Relaxed structures: Im-3m Na(110) on Pm-3n Nb3Sn(100)

9 cells of Na(110) on 4 of Nb3Sn(100), with [1-1-1] along [010]; the film is strained by +3.3% and −2.6% in the plane and −0.3% along its normal. The learned potential PET-MAD placed the film on the substrate, for up to three pairs of terminations. DFT then relaxed up to 6 Å on each side of the interface, with the rest of the substrate held and the rest of the film rigid, and the same atoms of each slab alone.

The interface (Na36Nb60Sn20), relaxed in r2SCAN+rVV10:
116
Lattice="10.5823 0 0 0 10.5823 0 0 0 38.4" pbc="T T F"
Nb 5.271 2.636 7.548
Nb 10.562 2.636 7.548
Nb 5.271 7.927 7.548
Nb 10.562 7.927 7.548
Sn 5.289 5.283 8.534
Sn 10.58 5.283 8.534
Sn 5.289 10.574 8.534
Sn 10.58 10.574 8.534
Nb 2.643 1.393 8.819
Nb 7.934 1.393 8.819
Nb 2.644 3.886 8.806
Nb 7.935 3.886 8.806
Nb 2.643 6.684 8.819
Nb 7.934 6.684 8.819
Nb 2.644 9.177 8.806
Nb 7.935 9.177 8.806
Nb 0.001 2.639 9.985
Nb 5.293 2.639 9.985
Nb 0.001 7.93 9.985
Nb 5.293 7.93 9.985
Nb 1.323 5.288 11.311
Nb 3.969 5.29 11.31
Nb 6.614 5.288 11.311
Nb 9.26 5.29 11.31
Nb 1.323 10.58 11.311
Nb 3.969 10.581 11.31
Nb 6.614 10.58 11.311
Nb 9.26 10.581 11.31
Sn 2.648 2.644 11.426
Sn 7.939 2.644 11.426
Sn 2.648 7.935 11.426
Sn 7.939 7.935 11.426
Nb 0 2.646 12.679
Nb 5.291 2.646 12.679
Nb 0 7.937 12.679
Nb 5.291 7.937 12.679
Sn 0 0 14.002
Sn 5.291 0 14.002
Nb 2.646 1.323 14.002
Nb 7.937 1.323 14.002
Nb 2.646 3.968 14.002
Nb 7.937 3.968 14.002
Sn 0 5.291 14.002
Sn 5.291 5.291 14.002
Nb 2.646 6.614 14.002
Nb 7.937 6.614 14.002
Nb 2.646 9.259 14.002
Nb 7.937 9.259 14.002
Nb 0.002 2.647 15.324
Nb 5.289 2.645 15.324
Nb 0.002 7.937 15.317
Nb 5.289 7.937 15.317
Sn 2.645 2.646 16.606
Sn 7.936 2.646 16.581
Sn 2.645 7.937 16.575
Sn 7.936 7.937 16.574
Nb 1.313 0.005 16.658
Nb 3.978 0.005 16.671
Nb 6.599 -0.001 16.674
Nb 1.311 5.286 16.674
Nb 3.976 5.286 16.655
Nb 6.601 5.293 16.655
Nb 9.274 5.292 16.671
Nb 9.271 10.581 16.652
Nb 0.002 7.945 18.042
Nb 5.287 7.93 18.042
Nb 5.288 2.633 18.074
Nb 0.001 2.66 18.074
Nb 7.919 1.339 19.127
Nb 7.946 3.954 19.128
Nb 2.644 6.646 19.127
Nb 7.938 6.659 19.135
Nb 2.639 9.229 19.127
Nb 7.928 9.214 19.135
Nb 2.646 1.36 19.194
Nb 2.639 3.931 19.195
Sn 10.575 0.018 19.347
Sn 5.29 5.276 19.347
Sn 0.001 5.303 19.402
Sn 5.283 10.571 19.402
Na 5.356 7.741 21.301
Na 10.523 8.133 21.297
Na 10.113 2.55 21.413
Na 5.744 2.745 21.41
Na 8.28 5.618 22.209
Na 2.302 5.931 22.238
Na 3.006 9.938 22.234
Na 7.605 10.264 22.206
Na 2.634 2.638 22.383
Na 6.269 7.851 24.935
Na 9.809 7.944 24.939
Na 5.081 0.829 24.956
Na 0.347 4.401 24.971
Na 1.475 0.819 25.131
Na 8.662 0.953 25.119
Na 7.39 4.204 25.103
Na 3.982 4.423 25.089
Na 2.751 7.914 25.117
Na 2.735 2.606 27.901
Na 6.263 2.606 27.901
Na 9.79 2.606 27.901
Na 1.559 6.133 27.901
Na 5.087 6.133 27.901
Na 8.614 6.133 27.901
Na 0.384 9.661 27.901
Na 3.911 9.661 27.901
Na 7.438 9.661 27.901
Na 1.56 0.846 30.847
Na 5.087 0.846 30.847
Na 8.614 0.846 30.847
Na 0.384 4.374 30.847
Na 3.911 4.374 30.847
Na 7.439 4.374 30.847
Na 2.735 7.901 30.847
Na 6.263 7.901 30.847
Na 9.79 7.901 30.847

The strained slab of Im-3m Na(110) alone (Na36), relaxed in r2SCAN+rVV10:
36
Lattice="10.5823 0 0 0 10.5823 0 0 0 22.4" pbc="T T F"
Na 2.734 2.589 6.829
Na 6.262 2.594 6.819
Na 9.793 2.59 6.817
Na 1.566 6.119 6.83
Na 5.09 6.133 6.815
Na 8.621 6.118 6.831
Na 0.393 9.647 6.83
Na 7.456 9.645 6.821
Na 3.928 9.661 6.82
Na 1.563 0.835 9.718
Na 5.089 0.832 9.711
Na 8.613 0.828 9.701
Na 0.37 4.36 9.709
Na 3.909 4.37 9.706
Na 7.438 4.352 9.706
Na 2.745 7.898 9.704
Na 6.269 7.878 9.706
Na 9.798 7.889 9.714
Na 2.737 2.6 12.639
Na 6.265 2.6 12.639
Na 9.792 2.6 12.639
Na 1.562 6.127 12.639
Na 5.089 6.127 12.639
Na 8.617 6.127 12.639
Na 0.386 9.655 12.639
Na 3.913 9.655 12.639
Na 7.441 9.655 12.639
Na 1.562 0.84 15.585
Na 5.089 0.84 15.585
Na 8.617 0.84 15.585
Na 0.386 4.367 15.585
Na 3.913 4.367 15.585
Na 7.441 4.367 15.585
Na 2.738 7.895 15.585
Na 6.265 7.895 15.585
Na 9.793 7.895 15.585

The interface (Na36Nb60Sn20), relaxed in r2SCAN+rVV10:
116
Lattice="10.5823 0 0 0 10.5823 0 0 0 35.84" pbc="T T F"
Sn 2.641 2.638 6.653
Sn 7.932 2.638 6.653
Sn 2.641 7.929 6.653
Sn 7.932 7.929 6.653
Nb 1.244 5.28 6.952
Nb 4.038 5.284 6.961
Nb 6.535 5.28 6.952
Nb 9.329 5.284 6.961
Nb 1.244 10.572 6.952
Nb 4.038 10.575 6.961
Nb 6.535 10.572 6.952
Nb 9.329 10.575 6.961
Nb 5.286 2.642 7.981
Nb 10.578 2.642 7.981
Nb 5.286 7.933 7.981
Nb 10.578 7.933 7.981
Nb 2.643 3.971 9.348
Nb 7.934 3.971 9.348
Nb 2.643 9.263 9.348
Nb 7.934 9.263 9.348
Nb 2.644 1.316 9.353
Nb 7.935 1.316 9.353
Nb 2.644 6.607 9.353
Nb 7.935 6.607 9.353
Sn 0 5.288 9.497
Sn 5.291 5.288 9.497
Sn 0 10.58 9.497
Sn 5.291 10.58 9.497
Nb 5.288 2.642 10.704
Nb 10.579 2.642 10.704
Nb 5.288 7.934 10.704
Nb 10.579 7.934 10.704
Nb 1.323 0 12.038
Nb 3.968 0 12.038
Nb 6.614 0 12.038
Nb 9.259 0 12.038
Sn 2.646 2.646 12.038
Sn 7.937 2.646 12.038
Nb 1.323 5.291 12.038
Nb 3.968 5.291 12.038
Nb 6.614 5.291 12.038
Nb 9.259 5.291 12.038
Sn 2.646 7.937 12.038
Sn 7.937 7.937 12.038
Nb 0 2.629 13.345
Nb 5.291 2.663 13.349
Nb 0 7.931 13.338
Nb 5.291 7.944 13.344
Sn 5.292 0.022 14.627
Sn 0 5.286 14.644
Sn 5.292 5.294 14.62
Nb 2.64 1.334 14.71
Nb 7.943 1.333 14.709
Nb 2.663 3.954 14.696
Nb 7.92 3.954 14.695
Nb 2.646 6.623 14.684
Nb 7.938 6.624 14.686
Nb 2.644 9.259 14.695
Nb 7.939 9.258 14.697
Sn 0 10.571 14.677
Nb 5.291 2.604 16.1
Nb 0 2.664 16.063
Nb 0.001 7.906 16.058
Nb 5.293 8.013 16.065
Nb 3.969 5.319 17.178
Nb 6.614 5.32 17.18
Nb 4.024 10.562 17.242
Nb 6.561 10.559 17.244
Nb 1.287 0.01 17.312
Nb 9.295 0.012 17.312
Nb 1.241 5.289 17.29
Nb 9.342 5.287 17.289
Sn 2.691 2.642 17.387
Sn 7.891 2.643 17.383
Sn 2.651 7.947 17.352
Sn 7.936 7.947 17.361
Nb -0.001 2.507 18.488
Nb 5.291 7.505 18.536
Nb 0.006 7.982 18.522
Nb 5.291 3.417 18.608
Na 5.296 0.364 20.346
Na 2.756 8.989 20.328
Na 3.312 5.565 20.391
Na 7.249 5.564 20.407
Na 7.835 8.948 20.365
Na 8.02 2.147 20.499
Na 2.56 2.172 20.523
Na 10.579 10.558 20.505
Na 10.576 5.264 20.552
Na 5.488 3.594 22.821
Na 5.023 7.525 22.885
Na 1.317 7.566 23.183
Na 9.092 3.812 23.416
Na 8.516 7.385 23.391
Na 3.483 0.33 23.471
Na 7.074 0.275 23.471
Na 2.039 3.953 23.483
Na 10.558 0.495 23.591
Na 1.142 2.126 26.221
Na 4.67 2.126 26.221
Na 8.197 2.126 26.221
Na 3.494 5.653 26.221
Na 7.021 5.653 26.221
Na 10.549 5.653 26.221
Na 2.318 9.181 26.221
Na 5.846 9.181 26.221
Na 9.373 9.181 26.221
Na 3.494 0.366 29.167
Na 7.022 0.366 29.167
Na 10.549 0.366 29.167
Na 2.318 3.894 29.167
Na 5.846 3.894 29.167
Na 9.373 3.894 29.167
Na 1.143 7.421 29.167
Na 4.67 7.421 29.167
Na 8.197 7.421 29.167
